Relaxed point defects in Bi2Sn2O7 (Cc)

Each is one defect in a periodic cell, named by the atoms that it adds and removes. Nearby atoms may have rearranged, and its site needn't be the most stable one. Unless it was free, the lattice is the bulk crystal's, which may come from another functional.

Bi in place of one O atom (Bi25O83Sn24, charge +2, atomic moments summing to 0.7 μB), loosely relaxed in r2SCAN:
132
Lattice="6.6002 11.3448 -0.0012 6.6002 -11.3448 -0.0012 -4.5139 0 -12.3813" pbc="T T T"
Sn 2.107 -7.492 -12.376
Sn -1.209 -5.67 -12.363
Bi 2.432 -3.8 -12.362
Sn 2.065 0.012 -12.368
Sn -1.178 1.971 -12.308
Bi 2.442 3.698 -12.349
Sn 2.102 7.509 -12.315
Bi 1.982 10.911 -12.291
O 3.363 9.144 -12.066
O 3.373 -5.906 -12.022
O 3.362 -1.548 -11.953
O 3.396 1.557 -12.036
O -0.689 -3.751 -11.889
O 6.11 0.014 -11.896
O 3.364 5.946 -11.9
O 3.456 -8.953 -11.823
O -0.549 3.85 -11.83
O -0.874 -1.539 -10.5
O 1.652 -7.421 -10.38
O 5.732 -5.304 -10.425
O 5.508 -2.261 -10.35
O 1.63 0.169 -10.39
O 5.728 2.189 -10.402
O -1.054 1.534 -10.32
O 5.542 5.292 -10.336
O 1.722 7.654 -10.319
O 8.762 -0.095 -10.171
O 2.224 -3.8 -9.966
O 2.196 3.729 -9.973
Bi -0.178 -3.487 -9.595
Bi -0.116 4.137 -9.499
Bi 3.462 -9.534 -9.401
Bi 6.476 0.311 -9.433
Sn 6.518 -3.745 -9.332
Sn -0.117 -0.013 -9.332
Sn 6.5 3.769 -9.318
Bi 3.446 5.497 -9.239
Bi 2.905 -5.782 -9.079
Bi 3.454 -2.089 -9.125
Bi 2.883 1.748 -9.112
Bi 2.96 9.345 -9.042
O 4.434 -7.626 -8.5
O 4.42 7.576 -8.506
O 4.491 0.045 -8.419
O 0.62 -1.642 -8.333
O -1.919 0.032 -8.327
O 7.305 2.165 -8.28
O 4.712 3.844 -8.269
O 0.692 5.992 -8.272
O 0.889 -6.172 -8.195
O 4.743 -3.695 -8.244
O 7.486 -2.325 -8.196
O 0.884 1.391 -8.184
O 2.931 -5.286 -6.782
O 2.893 -2.389 -6.805
O 9.52 -1.453 -6.784
O 9.626 1.572 -6.774
O 2.976 2.22 -6.753
O 2.987 5.304 -6.766
O 0.174 -3.87 -6.691
O 6.94 -0.003 -6.603
O 0.33 3.745 -6.589
Sn 0.903 -1.996 -6.361
Sn 4.287 -11.319 -6.303
Sn 7.602 -5.656 -6.267
Sn 7.694 1.899 -6.257
Bi 4.698 -7.664 -6.242
Sn 4.309 -3.819 -6.205
Sn 7.599 -1.93 -6.168
Bi 4.78 0.16 -6.232
Sn 1.028 1.813 -6.157
Sn 4.281 3.75 -6.234
Sn 7.592 5.649 -6.198
Bi 4.554 7.333 -6.243
O -0.998 1.566 -5.866
O 5.655 2.228 -5.876
O 5.607 -5.374 -5.826
O 5.593 -2.222 -5.785
O 5.565 5.322 -5.845
O 8.246 -3.789 -5.656
O -1.044 -1.559 -5.748
O 1.525 -0.134 -5.739
O 8.195 3.774 -5.655
O 1.145 -2.545 -4.325
O 10.528 -0.097 -4.275
O 7.943 -5.926 -4.227
O 3.832 -3.999 -4.215
O 7.994 1.574 -4.202
O 1.241 2.295 -4.167
O 3.871 3.653 -4.231
O 7.862 -1.498 -4.146
Bi 2.89 -1.112 -4.103
O 7.765 5.887 -4.144
O 4.559 7.703 -3.852
O 4.478 -7.509 -3.764
O 4.821 0.204 -3.718
Bi 8.637 3.673 -3.419
Bi 5.294 9.675 -3.399
Bi 8.739 -3.986 -3.331
Sn 2.128 3.886 -3.164
Sn 2.094 -3.958 -3.102
Sn 8.847 0.03 -3.114
Bi 5.207 -5.515 -2.956
Bi 5.891 -1.662 -2.916
Bi 5.21 2.156 -2.925
Bi 5.367 -9.193 -2.78
Bi 5.591 5.872 -2.823
Bi 1.484 0.739 -2.379
O 6.786 -3.762 -2.276
O 6.761 3.932 -2.225
O 6.974 -7.577 -2.057
O 2.971 -2.359 -2.119
O 9.767 1.581 -2.078
O 3.023 5.415 -2.101
O 3.124 -5.362 -2.025
O 9.888 -1.417 -2.049
O 7.143 -0.105 -1.985
O 3.152 2.47 -1.965
O 6.995 7.391 -1.98
O 5.229 -8.942 -0.57
O 5.262 -5.995 -0.552
O 5.261 -1.461 -0.631
O 5.27 1.55 -0.564
O 5.216 6.129 -0.579
O 2.621 0.075 -0.454
O 9.167 -3.74 -0.433
O 9.173 3.774 -0.332
O 5.291 9.085 -0.295
Sn 9.884 -5.652 -0.055
Sn 3.291 -1.864 -0.141
Sn 9.869 -1.855 -0.015
Sn 9.903 1.883 -0.027

Bi in place of one O atom (Bi25O83Sn24, charge +4, atomic moments summing to 0.7 μB), loosely relaxed in r2SCAN:
132
Lattice="6.6002 11.3448 -0.0012 6.6002 -11.3448 -0.0012 -4.5139 0 -12.3813" pbc="T T T"
Sn 2.097 -7.534 -12.371
Sn 2.066 0.055 -12.36
Bi 2.42 3.891 -12.367
Sn 5.371 5.687 -12.357
Sn 2.048 7.601 -12.374
Bi 2.46 -3.785 -12.312
Sn 5.363 -1.835 -12.35
Bi -4.22 -0.113 -12.317
Sn -1.24 1.939 -12.292
O 3.365 9.187 -12.122
O 3.334 -9.143 -11.954
O 3.362 -5.946 -12.044
O 3.347 1.606 -11.973
O 3.341 6.019 -12.001
O -0.645 -3.767 -11.887
O 3.345 -1.536 -11.918
O 6 0.043 -11.836
O -0.647 3.816 -11.839
O -0.863 -1.543 -10.511
O 1.647 -7.41 -10.393
O 5.756 -5.325 -10.44
O 1.618 0.189 -10.395
O 5.714 2.222 -10.4
O 1.678 7.741 -10.381
O 5.505 -2.25 -10.32
O -1.098 1.512 -10.31
O 5.518 5.295 -10.343
O 8.859 -0.014 -10.186
O 2.278 -3.764 -9.969
O 2.211 3.819 -9.98
Bi -0.171 -3.47 -9.571
Bi 6.492 0.321 -9.53
Bi -0.127 4.125 -9.502
Sn 6.526 -3.767 -9.341
Sn -0.125 -0.01 -9.327
Bi 2.871 1.772 -9.269
Sn 6.5 3.782 -9.315
Bi 3.457 -9.589 -9.18
Bi 3.481 -2.087 -9.162
Bi 2.905 -5.826 -9.097
Bi 3.462 5.506 -9.146
Bi 2.922 9.35 -9.034
O 4.509 0.174 -8.455
O 4.442 7.666 -8.453
O 4.47 -7.592 -8.414
O 4.718 -3.759 -8.311
O 0.675 -1.627 -8.346
O -1.908 0.034 -8.277
O 7.355 2.178 -8.293
O 0.682 5.975 -8.266
O 0.878 -6.146 -8.206
O 7.461 -2.342 -8.187
O 0.919 1.395 -8.201
O 4.737 3.902 -8.226
O 2.931 -5.362 -6.813
O 9.482 -1.462 -6.754
O 9.652 1.525 -6.771
O 2.962 5.29 -6.784
O 0.208 -3.85 -6.685
O 2.909 -2.439 -6.721
O 3.068 2.208 -6.707
O 6.879 0.021 -6.561
O 0.379 3.688 -6.548
Sn 0.874 -1.946 -6.351
Sn 4.369 -4.007 -6.311
Bi 4.664 0.468 -6.341
Sn 7.71 1.89 -6.271
Sn 1.014 5.652 -6.261
Bi 4.757 -7.723 -6.185
Sn 7.523 -1.907 -6.163
Sn 10.904 -0.036 -6.225
Sn 1.081 1.768 -6.178
Sn 4.293 3.845 -6.183
Sn 7.581 5.644 -6.194
Bi 4.62 7.542 -6.205
O -1.068 -1.641 -5.85
O 5.681 2.321 -5.893
O 5.609 -5.516 -5.838
O 5.552 -2.379 -5.797
O -0.936 1.483 -5.831
O 5.566 5.391 -5.77
O 1.647 -0.148 -5.709
O 8.204 3.767 -5.662
O 8.18 -3.791 -5.647
Bi 3.354 -1.683 -4.596
O 3.769 -3.911 -4.309
O 1.315 -2.47 -4.346
O 7.924 -5.946 -4.217
O 10.55 -0.139 -4.207
O 7.962 1.582 -4.215
O 1.348 2.227 -4.158
O 3.903 3.671 -4.169
O 7.84 -1.523 -4.125
O 7.788 5.889 -4.141
O 4.476 7.816 -3.729
O 4.527 -7.573 -3.649
O 4.225 0.334 -3.474
Bi 8.67 -3.926 -3.412
Bi 8.626 3.693 -3.423
Sn 8.819 0.055 -3.151
Sn 2.06 -3.954 -3.061
Sn 2.127 3.882 -3.147
Bi 5.214 2.111 -2.858
Bi 5.527 5.851 -2.867
Bi 5.17 9.623 -2.931
Bi 5.259 -5.64 -2.825
Bi 5.873 -1.664 -2.788
Bi 1.989 0.505 -2.842
Bi 5.424 -9.29 -2.739
O 6.732 -3.621 -2.263
O 3.021 -2.347 -2.16
O 6.743 3.986 -2.246
O 6.944 -7.588 -2.075
O 9.761 1.555 -2.072
O 3.047 5.374 -2.088
O 3.141 -5.355 -2.039
O 9.771 -1.422 -2.016
O 7.099 -0.028 -1.996
O 2.998 2.331 -1.985
O 6.916 7.465 -2.045
O 5.201 -8.961 -0.56
O 5.239 -6.046 -0.582
O 5.28 -1.459 -0.613
O 5.189 1.522 -0.581
O 5.231 6.093 -0.582
O 2.583 0.034 -0.482
O 5.236 9.117 -0.537
O 9.163 -3.736 -0.363
O 9.138 3.801 -0.353
Sn 3.3 -1.918 -0.159
Sn 9.879 -5.66 -0.065
Sn 9.85 1.901 -0.03

Bi in place of one O atom (Bi25O83Sn24, charge -2, atomic moments summing to 0.7 μB), loosely relaxed in r2SCAN:
132
Lattice="6.6002 11.3448 -0.0012 6.6002 -11.3448 -0.0012 -4.5139 0 -12.3813" pbc="T T T"
Sn 2.108 0.006 -12.361
Sn 5.342 1.908 -12.366
Sn 2.183 -7.506 -12.257
Sn 5.321 -1.82 -12.259
Sn 2.158 7.541 -12.298
O 3.489 -5.942 -11.969
O 3.368 1.589 -11.967
O 3.416 9.165 -12.009
O -0.609 -3.731 -11.877
O -0.578 3.796 -11.853
O 3.47 6.004 -11.947
O 3.436 -9.08 -11.821
O 3.345 -1.536 -11.844
O 5.98 0.054 -11.766
O -0.8 -1.53 -10.484
O 5.787 -5.332 -10.425
O 1.662 0.182 -10.375
O -1.024 1.492 -10.371
O 5.693 2.269 -10.353
O 1.77 -7.451 -10.264
O 5.544 -2.252 -10.265
O 5.623 5.333 -10.341
O 1.736 7.662 -10.302
O 2.22 -3.839 -10.159
O 2.248 3.826 -10.146
O 8.669 0.002 -9.986
Bi -0.139 -3.509 -9.647
Bi -0.114 4.073 -9.583
Bi 6.459 0.32 -9.483
Bi 3.433 -9.576 -9.428
Sn 6.53 -3.786 -9.298
Sn -0.085 -0.004 -9.298
Sn 6.554 3.815 -9.294
Bi 3.414 -2.047 -9.184
Bi 2.921 1.745 -9.225
Bi 3.464 5.531 -9.155
Bi 2.89 9.389 -9.183
Bi 2.982 -5.742 -9.08
O 4.422 -7.54 -8.795
O 4.421 7.619 -8.778
O 4.312 0.014 -8.56
O 4.741 -3.77 -8.27
O 0.799 -1.589 -8.33
O -1.905 0.044 -8.335
O 7.306 2.211 -8.253
O 0.716 5.969 -8.253
O 0.916 -6.099 -8.169
O 7.486 -2.36 -8.173
O 0.92 1.439 -8.205
O 4.801 3.953 -8.233
O 3.014 -2.341 -6.854
O 2.992 -5.282 -6.752
O 9.571 -1.558 -6.802
O 9.614 1.584 -6.796
O 3.031 2.266 -6.785
O 2.994 5.252 -6.806
O 0.303 -3.796 -6.575
O 6.929 -0.023 -6.596
O 0.332 3.744 -6.583
Bi 4.641 -7.815 -6.382
Bi 4.642 7.812 -6.38
Sn 1.08 -1.901 -6.315
Sn 10.878 0.007 -6.306
Sn 7.648 1.883 -6.253
Sn 1.039 5.636 -6.262
Sn 1.053 -5.657 -6.17
Sn 4.349 -3.795 -6.238
Sn 7.615 -1.919 -6.155
Bi 4.672 0.074 -6.196
Sn 1.093 1.866 -6.169
Sn 4.334 3.755 -6.243
O -0.969 -1.555 -6.031
O -0.966 1.543 -5.954
O 5.617 2.176 -5.887
O 5.607 -2.222 -5.796
O 1.719 -0.043 -5.754
O 5.677 -5.3 -5.726
O 8.17 3.77 -5.661
O 5.681 5.247 -5.693
O 8.205 -3.815 -5.646
O 10.286 -0.128 -4.417
O 4.155 -7.411 -4.325
O 1.532 -2.306 -4.338
O 4.275 7.351 -4.313
O 8.01 -6.045 -4.22
O 3.909 -3.936 -4.224
O 7.922 1.594 -4.191
O 1.459 2.256 -4.222
O 4.027 3.821 -4.189
O 7.792 -1.551 -4.114
O 7.871 5.984 -4.135
O 4.806 0.013 -3.951
Bi 8.644 3.659 -3.46
Bi 8.663 -4.056 -3.43
Bi 2.225 -0.33 -3.433
Bi 5.377 5.493 -3.39
Bi 5.174 -5.489 -3.3
Bi -0.604 -0.069 -3.171
Sn 2.15 -3.806 -3.087
Sn 8.812 0.021 -3.112
Sn 2.226 3.737 -3.104
Bi 5.736 -1.74 -2.962
Bi 5.375 1.875 -2.803
Bi 5.261 -8.655 -2.543
Bi 4.985 8.668 -2.476
O 6.628 -3.924 -2.44
O 6.589 3.815 -2.395
O 3.068 -2.231 -2.111
O 3.155 5.338 -2.104
O 3.234 -5.217 -2.016
O 7.029 -0.015 -2.039
O 9.681 1.598 -2.031
O 3.263 2.343 -2.012
O 7.217 -7.627 -1.86
O 9.656 -1.418 -1.888
O 7.063 7.601 -1.946
O 5.287 -1.448 -0.62
O 5.26 1.467 -0.552
O 2.588 0.032 -0.458
O 9.205 3.827 -0.365
O 5.392 6.014 -0.396
O 5.267 -8.972 -0.306
O 5.404 -5.962 -0.334
O 9.222 -3.751 -0.343
O 5.279 9.109 -0.213
Sn 3.337 -1.848 -0.118
Bi 0.255 -0.176 -0.144
Sn 3.407 5.703 -0.082
Sn 3.413 -5.658 -0.002
Bi 6.931 -3.973 -0.032
Sn 3.309 1.905 -0.005
Bi 6.937 3.979 -0.021

Bi in place of one Sn atom (Bi25O84Sn23, charge -1), loosely relaxed in r2SCAN:
132
Lattice="6.6002 11.3448 -0.0012 6.6002 -11.3448 -0.0012 -4.5139 0 -12.3813" pbc="T T T"
Sn -1.205 -5.631 -12.378
Bi 2.446 -3.809 -12.378
Sn 5.372 -1.854 -12.357
Bi -4.172 -0.047 -12.37
Sn -1.247 1.911 -12.339
O 3.384 1.602 -12.092
O 3.367 9.144 -12.07
O 3.331 -9.129 -11.968
O 3.366 -5.958 -12.039
O 3.353 -1.557 -11.988
O 3.37 6.004 -12.041
O -0.607 -3.739 -11.873
O 5.976 0.026 -11.861
O -0.66 3.805 -11.858
O 5.707 -5.329 -10.458
O 5.812 2.237 -10.501
O 1.675 -7.387 -10.396
O -0.876 -1.557 -10.445
O 1.657 0.149 -10.409
O 5.636 5.393 -10.376
O 1.653 7.711 -10.426
O 5.546 -2.247 -10.342
O -1.09 1.505 -10.335
O 2.284 -3.82 -9.991
O 8.854 -0.051 -9.968
O 2.182 3.777 -10.01
Bi -0.123 -3.502 -9.562
Bi 6.462 0.323 -9.532
Bi -0.145 4.083 -9.549
Sn 6.503 -3.777 -9.36
Sn 6.512 3.812 -9.37
Sn -0.087 -0.004 -9.348
Bi 3.417 5.534 -9.221
Bi 3.457 -9.643 -9.14
Bi 2.925 -5.807 -9.118
Bi 3.438 -2.054 -9.132
Bi 2.902 1.794 -9.101
Bi 2.928 9.316 -9.116
O 4.468 -7.555 -8.456
O 4.48 0.054 -8.5
O 4.682 3.85 -8.47
O 4.526 7.581 -8.494
O 4.754 -3.687 -8.253
O 0.779 -1.561 -8.316
O -1.852 0.064 -8.254
O 7.265 2.215 -8.277
O 0.631 5.951 -8.328
O 0.895 -6.141 -8.173
O 7.534 -2.431 -8.186
O 0.831 1.454 -8.228
O 2.951 5.474 -6.987
O 3.003 -5.292 -6.755
O 3.012 -2.305 -6.81
O 9.585 -1.514 -6.777
O 9.594 1.463 -6.819
O 2.918 2.109 -6.827
O 0.361 -3.764 -6.67
O 6.944 -0.073 -6.696
O 0.33 3.766 -6.588
Sn 1.061 -1.878 -6.301
Sn 7.653 1.846 -6.284
Sn 1.046 5.702 -6.321
Bi 4.721 -7.527 -6.191
Sn 1.069 -5.652 -6.156
Sn 4.349 -3.795 -6.208
Sn 7.645 -1.93 -6.174
Bi 4.716 -0.012 -6.194
Sn 0.998 1.839 -6.186
Bi 4.353 3.78 -6.151
Bi 4.722 7.614 -6.207
Sn 4.332 11.319 -6.21
O 5.644 -5.377 -5.852
O -0.948 -1.582 -5.875
O 5.631 -2.234 -5.788
O -1.008 1.571 -5.801
O 5.697 1.974 -5.692
O 8.138 3.754 -5.653
O 8.185 -3.799 -5.612
O 1.582 -0.034 -5.628
O 5.695 5.589 -5.621
O 1.415 -2.241 -4.27
O 8.093 1.534 -4.275
O 1.53 5.288 -4.319
O 3.948 -3.932 -4.208
O 7.794 -1.481 -4.167
O 10.542 -0.199 -4.214
O 1.246 2.263 -4.173
O 7.897 6.028 -4.131
O 4.063 3.661 -3.9
O 4.515 -7.526 -3.796
O 4.459 -0.007 -3.804
O 4.479 7.59 -3.784
Bi 8.737 -4.112 -3.355
Bi 2.114 -0.283 -3.361
Bi 8.729 3.49 -3.398
Sn 2.198 -3.766 -3.135
Sn 8.801 -0.013 -3.139
Sn 2.2 3.747 -3.095
Bi 5.732 5.833 -3.02
Bi 5.703 -9.278 -2.933
Bi 5.196 -5.538 -2.931
Bi 5.716 -1.718 -2.942
Bi 5.185 1.981 -2.879
Bi 5.193 9.556 -2.917
O 6.741 -3.807 -2.276
O 0.124 -0.012 -2.255
O 6.766 3.735 -2.304
O 7.019 -7.642 -2.067
O 3.008 -2.178 -2.11
O 7.028 -0.081 -2.057
O 9.642 1.579 -2.124
O 2.923 5.387 -2.07
O 7.016 7.507 -2.086
O 3.195 -5.184 -2.007
O 9.769 -1.436 -2.005
O 3.103 2.249 -1.972
O 5.26 -9.021 -0.645
O 5.248 -6.059 -0.595
O 5.242 -1.444 -0.629
O 5.247 6.08 -0.624
O 5.226 9.064 -0.577
O 5.229 1.522 -0.513
O 9.167 -3.75 -0.382
O 2.549 0.01 -0.36
O 9.189 3.809 -0.384
Sn 3.299 -1.888 -0.095
Sn 9.913 1.886 -0.116
Sn 3.301 5.679 -0.089
Sn 6.594 -7.54 -0.017
Sn 6.591 0.024 -0.013
Bi 6.967 3.751 -0.024
Sn 6.581 7.568 -0.045

Bi in place of one Sn atom (Bi25O84Sn23, charge -2, atomic moments summing to 0.7 μB), loosely relaxed in r2SCAN:
132
Lattice="6.6002 11.3448 -0.0012 6.6002 -11.3448 -0.0012 -4.5139 0 -12.3813" pbc="T T T"
Sn -1.197 -5.631 -12.377
Bi 2.442 -3.798 -12.365
Sn 5.37 -1.852 -12.355
Bi -4.177 -0.057 -12.364
Sn -1.245 1.91 -12.356
O 3.387 1.602 -12.105
O 3.376 6.007 -12.057
O 3.366 9.141 -12.064
O 3.334 -9.131 -11.965
O 3.364 -5.955 -12.017
O 3.351 -1.555 -11.989
O -0.602 -3.737 -11.877
O 5.982 0.022 -11.863
O -0.673 3.803 -11.86
O 5.812 2.233 -10.499
O 1.655 -7.397 -10.391
O 5.698 -5.335 -10.449
O -0.872 -1.553 -10.447
O 1.661 0.137 -10.413
O 5.65 5.416 -10.374
O 1.644 7.714 -10.437
O 5.538 -2.266 -10.348
O -1.091 1.501 -10.345
O 2.317 -3.808 -9.994
O 8.883 -0.071 -9.964
O 2.12 3.797 -10.039
Bi -0.12 -3.512 -9.558
Bi 6.475 0.331 -9.513
Bi -0.15 4.067 -9.55
Sn 6.502 -3.784 -9.359
Sn 6.477 3.818 -9.358
Sn -0.078 -0.001 -9.348
Bi 3.38 5.558 -9.248
Bi 3.461 -9.643 -9.136
Bi 2.917 -5.825 -9.12
Bi 3.443 -2.05 -9.124
Bi 2.932 1.802 -9.12
Bi 2.931 9.298 -9.114
O 4.498 0.073 -8.523
O 4.596 3.83 -8.544
O 4.551 7.585 -8.506
O 4.432 -7.56 -8.449
O 0.784 -1.554 -8.312
O -1.846 0.07 -8.251
O 7.215 2.219 -8.251
O 0.648 5.945 -8.333
O 0.871 -6.131 -8.173
O 4.761 -3.685 -8.246
O 7.529 -2.432 -8.189
O 0.83 1.474 -8.242
O 2.99 5.529 -7.009
O 2.966 2.04 -6.858
O 3.007 -2.322 -6.805
O 9.581 -1.507 -6.777
O 9.574 1.46 -6.812
O 2.995 -5.301 -6.749
O 0.354 -3.767 -6.681
O 6.933 -0.071 -6.714
O 0.354 3.766 -6.604
Sn 1.056 -1.886 -6.299
Sn 7.62 1.844 -6.26
Sn 1.078 5.702 -6.324
Bi 4.737 -7.529 -6.191
Sn 1.049 -5.653 -6.154
Sn 4.35 -3.806 -6.206
Sn 7.637 -1.923 -6.177
Bi 4.683 -0.014 -6.181
Sn 1.031 1.84 -6.203
Bi 4.372 3.784 -6.162
Bi 4.697 7.619 -6.209
Sn 4.331 11.328 -6.208
O 5.663 -5.379 -5.86
O -0.95 -1.576 -5.877
O 5.63 -2.244 -5.779
O -0.989 1.572 -5.813
O 8.191 -3.791 -5.611
O 1.588 -0.041 -5.631
O 5.678 1.909 -5.565
O 8.119 3.753 -5.645
O 5.678 5.637 -5.551
O 1.414 -2.248 -4.272
O 8.108 1.541 -4.261
O 1.533 5.294 -4.317
O 3.947 -3.936 -4.204
O 7.79 -1.466 -4.173
O 10.545 -0.201 -4.213
O 1.283 2.252 -4.185
O 7.914 6.013 -4.129
O 4.553 -7.524 -3.798
O 4.396 -0.024 -3.806
O 4.144 3.729 -3.847
O 4.427 7.58 -3.777
Bi 2.109 -0.273 -3.363
Bi 8.751 3.505 -3.402
Bi 8.724 -4.103 -3.34
Sn 2.192 -3.77 -3.13
Sn 8.808 -0.01 -3.135
Sn 2.232 3.75 -3.112
Bi 5.707 5.805 -3.068
Bi 5.715 -9.277 -2.92
Bi 5.209 -5.526 -2.932
Bi 5.705 -1.712 -2.947
Bi 5.212 1.987 -2.915
Bi 5.196 9.546 -2.91
O 6.707 -3.774 -2.264
O 6.793 3.72 -2.327
O 0.09 -0.031 -2.241
O 7.046 -7.65 -2.064
O 3.008 -2.191 -2.103
O 7.035 -0.085 -2.055
O 9.668 1.574 -2.121
O 2.902 5.399 -2.061
O 7.009 7.519 -2.091
O 3.2 -5.192 -2.008
O 9.77 -1.432 -2
O 3.103 2.236 -1.991
O 5.264 -9.015 -0.644
O 5.256 -6.058 -0.597
O 5.238 -1.436 -0.631
O 5.244 6.073 -0.6
O 5.224 9.062 -0.578
O 5.235 1.529 -0.506
O 9.162 -3.747 -0.385
O 2.544 0.008 -0.368
O 9.198 3.808 -0.374
Sn 3.298 -1.888 -0.092
Sn 9.918 1.883 -0.112
Sn 3.299 5.681 -0.083
Sn 6.578 7.563 -0.057
Sn 6.601 -7.539 -0.014
Sn 6.589 0.029 -0.015
Bi 6.963 3.754 -0.038

Sn in place of one O atom (Bi24O83Sn25, charge +2), loosely relaxed in r2SCAN:
132
Lattice="6.6002 11.3448 -0.0012 6.6002 -11.3448 -0.0012 -4.5139 0 -12.3813" pbc="T T T"
Bi 2.448 -3.784 -12.359
Sn 5.365 -1.853 -12.357
Sn 2.053 0.019 -12.381
Sn 2.068 7.577 -12.373
Sn -1.246 1.932 -12.28
Bi 2.438 3.816 -12.347
Sn 5.373 5.687 -12.349
Bi -4.245 -0.101 -12.242
O 3.369 -5.944 -12.057
O 3.361 9.174 -12.082
O 3.323 -9.13 -11.957
O 3.345 -1.564 -11.973
O 3.334 1.596 -12.045
O 3.342 5.994 -11.971
O -0.661 -3.758 -11.874
O -0.64 3.815 -11.863
O 5.998 0.031 -11.849
O -0.885 -1.543 -10.49
O 1.649 -7.399 -10.399
O 5.739 -5.328 -10.443
O 1.628 0.184 -10.403
O 5.703 2.203 -10.403
O 1.673 7.728 -10.386
O 5.55 -2.245 -10.343
O -1.079 1.536 -10.301
O 5.532 5.297 -10.331
O 8.886 -0.015 -10.086
O 2.215 -3.807 -9.96
O 2.23 3.762 -9.965
Bi -0.167 -3.489 -9.576
Bi 6.454 0.279 -9.532
Bi -0.133 4.11 -9.515
Sn 6.511 -3.764 -9.341
Sn -0.112 -0.006 -9.339
Sn 6.508 3.768 -9.329
Bi 3.44 -9.588 -9.124
Bi 2.906 -5.787 -9.075
Bi 3.422 -2.088 -9.102
Bi 2.89 1.758 -9.133
Bi 3.447 5.484 -9.132
Bi 2.944 9.321 -9.063
O 4.515 0.05 -8.475
O 4.489 -7.563 -8.425
O 0.699 -1.632 -8.368
O 4.432 7.622 -8.431
O 4.739 -3.713 -8.264
O -1.885 0.054 -8.272
O 7.362 2.177 -8.302
O 0.715 5.972 -8.303
O 0.888 -6.171 -8.199
O 7.497 -2.356 -8.197
O 0.888 1.409 -8.197
O 4.735 3.858 -8.248
O 2.928 -5.291 -6.781
O 2.916 -2.395 -6.845
O 9.539 -1.492 -6.763
O 9.621 1.489 -6.792
O 2.963 5.254 -6.803
O 0.216 -3.868 -6.7
O 2.99 2.223 -6.745
O 6.945 -0.009 -6.597
O 0.343 3.733 -6.551
Sn 0.941 -1.982 -6.368
Bi 4.783 0.178 -6.257
Sn 7.684 1.898 -6.277
Sn 1.017 5.679 -6.288
Bi 4.739 -7.593 -6.191
Sn 4.313 -3.826 -6.214
Sn 7.6 -1.932 -6.179
Sn 1.037 1.799 -6.166
Sn 4.294 3.771 -6.208
Sn 7.58 5.631 -6.197
Bi 4.638 7.558 -6.202
Sn 4.332 11.315 -6.224
O 5.611 -5.4 -5.887
O -1.035 -1.649 -5.916
O 5.66 2.238 -5.904
O 5.607 -2.249 -5.795
O 1.561 -0.133 -5.757
O -0.98 1.542 -5.831
O 5.568 5.337 -5.79
O 8.225 -3.801 -5.657
O 8.225 3.763 -5.672
O 1.214 -2.509 -4.342
O 7.925 -5.941 -4.242
O 3.844 -4.041 -4.231
O 10.568 -0.151 -4.21
O 7.993 1.579 -4.228
O 1.268 2.261 -4.154
O 3.859 3.635 -4.204
O 7.865 -1.518 -4.147
Bi 2.929 -1.082 -4.087
O 7.767 5.882 -4.142
O 4.934 0.235 -3.809
O 4.477 -7.468 -3.725
O 4.564 7.788 -3.71
Bi 8.713 -3.996 -3.373
Bi 8.642 3.66 -3.424
Sn 2.106 3.885 -3.17
Sn 2.103 -3.947 -3.129
Sn 8.831 0.042 -3.147
Bi 5.183 -5.525 -2.905
Bi 5.895 -1.672 -2.938
Bi 5.187 2.126 -2.872
Bi 5.6 5.856 -2.873
Bi 5.217 9.605 -2.908
Bi 5.359 -9.214 -2.778
Sn 1.527 0.802 -2.54
O 6.819 -3.722 -2.27
O 6.755 3.911 -2.244
O 6.954 -7.609 -2.067
O 2.983 -2.365 -2.122
O 9.721 1.574 -2.078
O 3.026 5.374 -2.107
O 3.113 -5.344 -2.016
O 9.807 -1.418 -2.019
O 7.127 -0.09 -2.001
O 2.962 2.291 -1.999
O 6.975 7.426 -2.036
O 5.186 -8.962 -0.567
O 5.232 -6.023 -0.565
O 5.245 -1.456 -0.636
O 5.169 1.493 -0.591
O 5.229 6.096 -0.595
O 5.248 9.09 -0.561
O 9.172 -3.747 -0.396
O 2.541 0.039 -0.412
O 9.145 3.794 -0.331
Sn 3.294 -1.898 -0.139
Sn 3.281 5.684 -0.074
Sn 6.592 -7.513 -0.003
Sn 9.844 1.887 -0.033
